Relaxed structures: ZrTaRu2

In ZrTaRu2, every Ru atom was replaced by Fe or Rh. Each began in the structure of ZrTaRu2, and the atoms and the lattice relaxed within its symmetry.

ZrTaRu2 (P4/mmm), relaxed in optB88-vdW (VASP):
{"group": "P4/mmm", "cell": {"a": 3.166, "c": 6.665}, "sites": [["Ru", "2h", 0.5, 0.5, 0.2645], ["Ta", "1b", 0, 0, 0.5], ["Zr", "1a", 0, 0, 0]]}

ZrTaRu2 (P4/mmm), relaxed in HISS (our DFT code):
{"group": "P4/mmm", "cell": {"a": 3.142, "c": 6.599}, "sites": [["Ru", "2h", 0.5, 0.5, 0.2659], ["Ta", "1b", 0, 0, 0.5], ["Zr", "1a", 0, 0, 0]]}

ZrTaRu2 (P4/mmm), relaxed in rev-vdW-DF2 (CP2K):
{"group": "P4/mmm", "cell": {"a": 3.153, "c": 6.631}, "sites": [["Ru", "2h", 0.5, 0.5, 0.2658], ["Ta", "1b", 0, 0, 0.5], ["Zr", "1a", 0, 0, 0]]}

ZrTaFe2 (P4/mmm), spin-polarized, relaxed in PBEsol (our DFT code):
{"group": "P4/mmm", "cell": {"a": 3.061, "c": 6.22}, "sites": [["Fe", "2h", 0.5, 0.5, 0.2673], ["Ta", "1b", 0, 0, 0.5], ["Zr", "1a", 0, 0, 0]]}

ZrTaFe2 (P4/mmm), spin-polarized, relaxed in HSE06 (our DFT code) (doubtful):
{"group": "P4/mmm", "cell": {"a": 3.198, "c": 6.526}, "sites": [["Fe", "2h", 0.5, 0.5, 0.2761], ["Ta", "1b", 0, 0, 0.5], ["Zr", "1a", 0, 0, 0]]}

ZrTaFe2 (P4/mmm), spin-polarized, relaxed in HISS (our DFT code) (doubtful):
{"group": "P4/mmm", "cell": {"a": 3.204, "c": 6.663}, "sites": [["Fe", "2h", 0.5, 0.5, 0.2828], ["Ta", "1b", 0, 0, 0.5], ["Zr", "1a", 0, 0, 0]]}

ZrTaRh2 (P4/mmm), relaxed in PBEsol (our DFT code):
{"group": "P4/mmm", "cell": {"a": 2.967, "c": 7.418}, "sites": [["Rh", "2h", 0.5, 0.5, 0.2715], ["Ta", "1b", 0, 0, 0.5], ["Zr", "1a", 0, 0, 0]]}

ZrTaRh2 (P4/mmm), relaxed in optB88-vdW (VASP):
{"group": "P4/mmm", "cell": {"a": 3.005, "c": 7.476}, "sites": [["Rh", "2h", 0.5, 0.5, 0.2717], ["Ta", "1b", 0, 0, 0.5], ["Zr", "1a", 0, 0, 0]]}

ZrTaRh2 (P4/mmm), relaxed in HSE06 (our DFT code):
{"group": "P4/mmm", "cell": {"a": 3.067, "c": 7.165}, "sites": [["Rh", "2h", 0.5, 0.5, 0.2869], ["Ta", "1b", 0, 0, 0.5], ["Zr", "1a", 0, 0, 0]]}

ZrTaRh2 (P4/mmm), relaxed in HISS (our DFT code):
{"group": "P4/mmm", "cell": {"a": 3.058, "c": 7.169}, "sites": [["Rh", "2h", 0.5, 0.5, 0.2881], ["Ta", "1b", 0, 0, 0.5], ["Zr", "1a", 0, 0, 0]]}

ZrTaRh2 (P4/mmm), relaxed in rev-vdW-DF2 (CP2K):
{"group": "P4/mmm", "cell": {"a": 3.002, "c": 7.419}, "sites": [["Rh", "2h", 0.5, 0.5, 0.2725], ["Ta", "1b", 0, 0, 0.5], ["Zr", "1a", 0, 0, 0]]}

ZrTaFe2 (P4/mmm), held on the lattice of ZrTaRu2, spin-polarized, relaxed in r2SCAN (our DFT code):
{"group": "P4/mmm", "cell": {"a": 3.152, "c": 6.648}, "sites": [["Fe", "2h", 0.5, 0.5, 0.2748], ["Ta", "1b", 0, 0, 0.5], ["Zr", "1a", 0, 0, 0]]}

ZrTaFe2 (P4/mmm), held on the lattice of ZrTaRu2, spin-polarized, relaxed in PBEsol (our DFT code):
{"group": "P4/mmm", "cell": {"a": 3.134, "c": 6.593}, "sites": [["Fe", "2h", 0.5, 0.5, 0.2748], ["Ta", "1b", 0, 0, 0.5], ["Zr", "1a", 0, 0, 0]]}

ZrTaFe2 (P4/mmm), held on the lattice of ZrTaRu2, spin-polarized, relaxed in HSE06 (our DFT code) (doubtful):
{"group": "P4/mmm", "cell": {"a": 3.142, "c": 6.634}, "sites": [["Fe", "2h", 0.5, 0.5, 0.2762], ["Ta", "1b", 0, 0, 0.5], ["Zr", "1a", 0, 0, 0]]}

ZrTaFe2 (P4/mmm), held on the lattice of ZrTaRu2, spin-polarized, relaxed in HISS (our DFT code) (doubtful):
{"group": "P4/mmm", "cell": {"a": 3.142, "c": 6.599}, "sites": [["Fe", "2h", 0.5, 0.5, 0.2801], ["Ta", "1b", 0, 0, 0.5], ["Zr", "1a", 0, 0, 0]]}
